Relaxed structures from a DFT study of Cu(C2H5) adsorbed on Al-terminated θ-CuAl2(001)

They can include metastable forms and reference structures, such as a clean host or a free molecule. Learned potentials proposed many of the starting structures, and made any amorphous part.

A slab (Al64C2Cu25H5), relaxed in rev-vdW-DF2 with the first 48 atoms held:
96
Lattice="12.0884 0 0 0 12.0884 0 0 0 25" pbc="T T F"
Al 3.979 0.957 6
Al 10.023 0.957 6
Al 0.957 2.065 6
Al 7.001 2.065 6
Al 5.088 3.979 6
Al 11.132 3.979 6
Al 2.065 5.088 6
Al 8.11 5.088 6
Al 3.979 7.001 6
Al 10.023 7.001 6
Al 0.957 8.11 6
Al 7.001 8.11 6
Al 5.088 10.023 6
Al 11.132 10.023 6
Al 2.065 11.132 6
Al 8.11 11.132 6
Cu 0 0 7.218
Cu 6.044 0 7.218
Cu 3.022 3.022 7.218
Cu 9.066 3.022 7.218
Cu 0 6.044 7.218
Cu 6.044 6.044 7.218
Cu 3.022 9.066 7.218
Cu 9.066 9.066 7.218
Al 2.065 0.957 8.435
Al 8.11 0.957 8.435
Al 5.088 2.065 8.435
Al 11.132 2.065 8.435
Al 0.957 3.979 8.435
Al 7.001 3.979 8.435
Al 3.979 5.088 8.435
Al 10.023 5.088 8.435
Al 2.065 7.001 8.435
Al 8.11 7.001 8.435
Al 5.088 8.11 8.435
Al 11.132 8.11 8.435
Al 0.957 10.023 8.435
Al 7.001 10.023 8.435
Al 3.979 11.132 8.435
Al 10.023 11.132 8.435
Cu 0 0 9.653
Cu 6.044 0 9.653
Cu 3.022 3.022 9.653
Cu 9.066 3.022 9.653
Cu 0 6.044 9.653
Cu 6.044 6.044 9.653
Cu 3.022 9.066 9.653
Cu 9.066 9.066 9.653
Al 3.963 0.949 10.805
Al 10.011 0.954 10.819
Al 6.961 2.082 10.802
Al 11.163 3.968 10.796
Al 2.079 5.095 10.818
Al 8.113 5.096 10.821
Al 3.981 6.988 10.807
Al 10.015 6.991 10.829
Al 0.951 8.141 10.813
Al 6.984 8.12 10.824
Al 5.086 10.024 10.84
Al 11.146 10.038 10.829
Al 8.113 11.144 10.816
Al 2.069 11.151 10.775
Al 0.962 2.048 10.879
Al 5.062 3.985 10.861
Cu 2.981 2.981 12.031
Cu 6.009 0.007 12.136
Cu 9.036 3.029 12.112
Cu 6.028 6.022 12.15
Cu 0.019 6.086 12.124
Cu 3.028 9.069 12.118
Cu 9.072 9.063 12.133
Cu 0.002 0.056 12.168
Al 2.183 6.924 13.048
Al 3.802 11.271 13.024
Al 8.099 0.943 13.104
Al 11.151 2.198 13.066
Al 6.92 3.889 13.077
Al 10.044 5.09 13.122
Al 8.168 6.934 13.095
Al 5.114 8.125 13.119
Al 11.228 8.223 13.083
Al 6.962 9.988 13.106
Al 1.002 10.097 13.147
Al 9.967 11.184 13.101
Al 0.962 4.07 13.21
Al 5.012 2.027 13.26
Al 4.045 5.012 13.358
Al 1.922 1.023 13.519
Cu 2.988 3.066 14.426
C 1.87 1.503 15.584
H 0.776 1.517 15.735
H 2.159 2.49 16.054
H 2.143 11.489 16.132
H 3.625 0.362 16.236
C 2.538 0.392 16.406
H 2.37 0.528 17.487

A slab (Al64C2Cu25H5), relaxed in rev-vdW-DF2 with the first 48 atoms held:
96
Lattice="12.0884 0 0 0 12.0884 0 0 0 25" pbc="T T F"
Al 3.979 0.957 6
Al 10.023 0.957 6
Al 0.957 2.065 6
Al 7.001 2.065 6
Al 5.088 3.979 6
Al 11.132 3.979 6
Al 2.065 5.088 6
Al 8.11 5.088 6
Al 3.979 7.001 6
Al 10.023 7.001 6
Al 0.957 8.11 6
Al 7.001 8.11 6
Al 5.088 10.023 6
Al 11.132 10.023 6
Al 2.065 11.132 6
Al 8.11 11.132 6
Cu 0 0 7.218
Cu 6.044 0 7.218
Cu 3.022 3.022 7.218
Cu 9.066 3.022 7.218
Cu 0 6.044 7.218
Cu 6.044 6.044 7.218
Cu 3.022 9.066 7.218
Cu 9.066 9.066 7.218
Al 2.065 0.957 8.435
Al 8.11 0.957 8.435
Al 5.088 2.065 8.435
Al 11.132 2.065 8.435
Al 0.957 3.979 8.435
Al 7.001 3.979 8.435
Al 3.979 5.088 8.435
Al 10.023 5.088 8.435
Al 2.065 7.001 8.435
Al 8.11 7.001 8.435
Al 5.088 8.11 8.435
Al 11.132 8.11 8.435
Al 0.957 10.023 8.435
Al 7.001 10.023 8.435
Al 3.979 11.132 8.435
Al 10.023 11.132 8.435
Cu 0 0 9.653
Cu 6.044 0 9.653
Cu 3.022 3.022 9.653
Cu 9.066 3.022 9.653
Cu 0 6.044 9.653
Cu 6.044 6.044 9.653
Cu 3.022 9.066 9.653
Cu 9.066 9.066 9.653
Al 9.991 0.951 10.79
Al 0.954 2.071 10.823
Al 6.991 2.069 10.826
Al 5.089 3.964 10.803
Al 11.14 3.967 10.831
Al 2.082 5.095 10.825
Al 8.114 5.121 10.811
Al 3.98 7 10.839
Al 10.007 7.018 10.828
Al 0.955 8.12 10.815
Al 7.002 8.125 10.776
Al 5.107 10.011 10.802
Al 11.146 10.018 10.82
Al 2.106 11.146 10.804
Al 4.006 0.962 10.86
Al 8.105 11.12 10.868
Cu 6.089 12.041 12.033
Cu 0.03 0.003 12.117
Cu 9.05 3.074 12.124
Cu 6.038 6.045 12.116
Cu 12.083 6.034 12.132
Cu 3.062 9.071 12.136
Cu 3.043 2.995 12.152
Cu 9.069 9.129 12.17
Al 6.885 3.908 13.047
Al 5.267 8.245 13.026
Al 9.978 11.292 13.037
Al 2.153 0.86 13.081
Al 11.103 2.062 13.127
Al 0.898 3.902 13.094
Al 3.952 5.102 13.116
Al 9.913 5.221 13.077
Al 2.102 6.964 13.107
Al 11.191 8.154 13.1
Al 0.97 10.002 13.104
Al 8.087 1.088 13.249
Al 8.046 7.096 13.168
Al 4.066 11.089 13.251
Al 5.037 1.986 13.354
Al 7.162 10.09 13.526
Cu 6.106 0.049 14.433
C 7.136 10.513 15.602
H 6.603 9.59 15.893
H 9.166 9.751 15.887
H 9.039 11.515 16.011
H 6.499 11.3 16.108
C 8.525 10.571 16.248
H 8.47 10.488 17.347

A slab (Al64C2Cu25H5), relaxed in rev-vdW-DF2 with the first 48 atoms held:
96
Lattice="12.0884 0 0 0 12.0884 0 0 0 25" pbc="T T F"
Al 3.979 0.957 6
Al 10.023 0.957 6
Al 0.957 2.065 6
Al 7.001 2.065 6
Al 5.088 3.979 6
Al 11.132 3.979 6
Al 2.065 5.088 6
Al 8.11 5.088 6
Al 3.979 7.001 6
Al 10.023 7.001 6
Al 0.957 8.11 6
Al 7.001 8.11 6
Al 5.088 10.023 6
Al 11.132 10.023 6
Al 2.065 11.132 6
Al 8.11 11.132 6
Cu 0 0 7.218
Cu 6.044 0 7.218
Cu 3.022 3.022 7.218
Cu 9.066 3.022 7.218
Cu 0 6.044 7.218
Cu 6.044 6.044 7.218
Cu 3.022 9.066 7.218
Cu 9.066 9.066 7.218
Al 2.065 0.957 8.435
Al 8.11 0.957 8.435
Al 5.088 2.065 8.435
Al 11.132 2.065 8.435
Al 0.957 3.979 8.435
Al 7.001 3.979 8.435
Al 3.979 5.088 8.435
Al 10.023 5.088 8.435
Al 2.065 7.001 8.435
Al 8.11 7.001 8.435
Al 5.088 8.11 8.435
Al 11.132 8.11 8.435
Al 0.957 10.023 8.435
Al 7.001 10.023 8.435
Al 3.979 11.132 8.435
Al 10.023 11.132 8.435
Cu 0 0 9.653
Cu 6.044 0 9.653
Cu 3.022 3.022 9.653
Cu 9.066 3.022 9.653
Cu 0 6.044 9.653
Cu 6.044 6.044 9.653
Cu 3.022 9.066 9.653
Cu 9.066 9.066 9.653
Al 3.971 0.945 10.82
Al 10.008 0.95 10.816
Al 0.949 2.081 10.814
Al 6.997 2.083 10.818
Al 5.096 3.962 10.812
Al 11.143 3.971 10.822
Al 2.084 5.093 10.818
Al 8.122 5.093 10.813
Al 3.965 6.996 10.814
Al 10 6.997 10.817
Al 0.944 8.118 10.818
Al 6.996 8.122 10.811
Al 5.091 10.002 10.818
Al 11.138 10.008 10.816
Al 2.08 11.14 10.815
Al 8.118 11.143 10.821
Cu 6.045 6.043 12.02
Cu 3.04 3.027 12.135
Cu 9.065 3.04 12.136
Cu 12.084 6.043 12.124
Cu 3.028 9.051 12.136
Cu 9.048 9.061 12.136
Cu 0 12.087 12.124
Cu 6.045 12.083 12.125
Al 2.106 0.924 13.095
Al 8.131 0.947 13.115
Al 5.165 2.118 13.079
Al 11.173 2.109 13.093
Al 0.947 3.957 13.113
Al 9.953 5.177 13.073
Al 2.111 6.935 13.082
Al 11.143 8.133 13.111
Al 0.92 9.978 13.093
Al 6.916 9.954 13.073
Al 3.952 11.148 13.11
Al 9.977 11.171 13.093
Al 7.02 4.012 13.215
Al 4.002 5.08 13.195
Al 8.051 7.03 13.231
Al 5.061 8.056 13.227
Cu 6.023 6.008 14.436
C 5.943 5.854 16.389
H 5.224 3.789 16.537
H 3.935 5.005 16.602
H 6.974 5.648 16.722
H 5.673 6.857 16.757
C 4.972 4.795 16.908
H 4.982 4.748 18.012

A slab (Al64C2Cu25H5), relaxed in rev-vdW-DF2 with the first 48 atoms held:
96
Lattice="12.0884 0 0 0 12.0884 0 0 0 25" pbc="T T F"
Al 3.979 0.957 6
Al 10.023 0.957 6
Al 0.957 2.065 6
Al 7.001 2.065 6
Al 5.088 3.979 6
Al 11.132 3.979 6
Al 2.065 5.088 6
Al 8.11 5.088 6
Al 3.979 7.001 6
Al 10.023 7.001 6
Al 0.957 8.11 6
Al 7.001 8.11 6
Al 5.088 10.023 6
Al 11.132 10.023 6
Al 2.065 11.132 6
Al 8.11 11.132 6
Cu 0 0 7.218
Cu 6.044 0 7.218
Cu 3.022 3.022 7.218
Cu 9.066 3.022 7.218
Cu 0 6.044 7.218
Cu 6.044 6.044 7.218
Cu 3.022 9.066 7.218
Cu 9.066 9.066 7.218
Al 2.065 0.957 8.435
Al 8.11 0.957 8.435
Al 5.088 2.065 8.435
Al 11.132 2.065 8.435
Al 0.957 3.979 8.435
Al 7.001 3.979 8.435
Al 3.979 5.088 8.435
Al 10.023 5.088 8.435
Al 2.065 7.001 8.435
Al 8.11 7.001 8.435
Al 5.088 8.11 8.435
Al 11.132 8.11 8.435
Al 0.957 10.023 8.435
Al 7.001 10.023 8.435
Al 3.979 11.132 8.435
Al 10.023 11.132 8.435
Cu 0 0 9.653
Cu 6.044 0 9.653
Cu 3.022 3.022 9.653
Cu 9.066 3.022 9.653
Cu 0 6.044 9.653
Cu 6.044 6.044 9.653
Cu 3.022 9.066 9.653
Cu 9.066 9.066 9.653
Al 3.991 0.912 10.777
Al 10.033 0.967 10.817
Al 6.991 2.083 10.802
Al 5.094 3.964 10.796
Al 2.063 5.081 10.79
Al 8.079 5.12 10.791
Al 3.981 7.001 10.809
Al 9.979 7.014 10.777
Al 0.938 8.12 10.795
Al 6.999 8.117 10.85
Al 11.146 10.016 10.801
Al 2.098 11.101 10.791
Al 8.121 11.144 10.787
Al 0.951 2.058 10.858
Al 11.121 3.978 10.861
Al 5.092 10.024 10.857
Cu 2.999 2.902 12.138
Cu 11.967 6.027 12.142
Cu 9.052 9.104 12.094
Cu 6.081 12.08 12.093
Cu 0.081 0.006 12.156
Cu 9.067 3.107 12.158
Cu 5.984 6.088 12.153
Cu 3.066 9.006 12.156
Al 1.974 6.883 13.042
Al 2.457 0.544 13.066
Al 8.168 0.995 13.099
Al 5.114 2.042 13.122
Al 11.166 2.103 13.13
Al 0.934 3.957 13.126
Al 6.925 3.959 13.107
Al 3.886 4.969 13.074
Al 9.598 5.493 13.07
Al 11.112 8.148 13.119
Al 0.939 9.956 13.106
Al 10.064 11.185 13.102
Al 7.343 10.371 13.389
Al 7.681 7.476 13.52
Al 4.442 10.724 13.525
Al 4.559 7.576 13.606
Cu 5.997 9.048 14.77
C 4.599 7.643 15.734
H 4.812 6.573 15.91
H 2.431 7.41 15.911
H 2.986 9.091 16.051
C 3.237 8.049 16.307
H 5.395 8.139 16.358
H 3.213 7.959 17.405

A slab (Al64C2Cu25H5), relaxed in rev-vdW-DF2 with the first 48 atoms held:
96
Lattice="12.0884 0 0 0 12.0884 0 0 0 25" pbc="T T F"
Al 3.979 0.957 6
Al 10.023 0.957 6
Al 0.957 2.065 6
Al 7.001 2.065 6
Al 5.088 3.979 6
Al 11.132 3.979 6
Al 2.065 5.088 6
Al 8.11 5.088 6
Al 3.979 7.001 6
Al 10.023 7.001 6
Al 0.957 8.11 6
Al 7.001 8.11 6
Al 5.088 10.023 6
Al 11.132 10.023 6
Al 2.065 11.132 6
Al 8.11 11.132 6
Cu 0 0 7.218
Cu 6.044 0 7.218
Cu 3.022 3.022 7.218
Cu 9.066 3.022 7.218
Cu 0 6.044 7.218
Cu 6.044 6.044 7.218
Cu 3.022 9.066 7.218
Cu 9.066 9.066 7.218
Al 2.065 0.957 8.435
Al 8.11 0.957 8.435
Al 5.088 2.065 8.435
Al 11.132 2.065 8.435
Al 0.957 3.979 8.435
Al 7.001 3.979 8.435
Al 3.979 5.088 8.435
Al 10.023 5.088 8.435
Al 2.065 7.001 8.435
Al 8.11 7.001 8.435
Al 5.088 8.11 8.435
Al 11.132 8.11 8.435
Al 0.957 10.023 8.435
Al 7.001 10.023 8.435
Al 3.979 11.132 8.435
Al 10.023 11.132 8.435
Cu 0 0 9.653
Cu 6.044 0 9.653
Cu 3.022 3.022 9.653
Cu 9.066 3.022 9.653
Cu 0 6.044 9.653
Cu 6.044 6.044 9.653
Cu 3.022 9.066 9.653
Cu 9.066 9.066 9.653
Al 3.956 0.942 10.817
Al 10.017 0.95 10.805
Al 6.98 2.083 10.807
Al 5.084 3.963 10.818
Al 11.169 3.958 10.826
Al 2.065 5.083 10.801
Al 8.107 5.106 10.819
Al 3.956 6.984 10.81
Al 9.998 7.002 10.817
Al 0.936 8.14 10.806
Al 6.977 8.131 10.81
Al 5.084 10.024 10.82
Al 11.142 10.032 10.822
Al 8.119 11.149 10.812
Al 2.075 11.15 10.814
Al 0.979 2.052 10.914
Cu 6.048 0.005 12.116
Cu 9.042 3.052 12.111
Cu 6.018 6.046 12.124
Cu 12.05 6.091 12.103
Cu 3.017 9.054 12.115
Cu 9.056 9.085 12.121
Cu 0.022 0.033 12.153
Cu 2.993 2.982 12.156
Al 8.134 0.949 13.099
Al 5.106 2.084 13.097
Al 11.068 2.141 13.091
Al 6.942 3.954 13.106
Al 3.927 5.103 13.099
Al 9.955 5.162 13.087
Al 2.071 6.983 13.094
Al 8.099 7.003 13.111
Al 5.114 8.147 13.096
Al 11.155 8.191 13.098
Al 0.948 10.019 13.114
Al 6.965 10.002 13.102
Al 3.931 11.173 13.07
Al 9.992 11.18 13.105
Al 1.029 4.218 13.208
Al 2.085 0.891 13.428
Cu 0.736 2.399 14.681
C 1.852 1.052 15.723
H 4.034 1.19 15.712
H 1.796 12.038 15.669
C 3.177 1.516 16.328
H 1.013 1.299 16.422
H 3.231 2.613 16.398
H 3.334 1.105 17.339
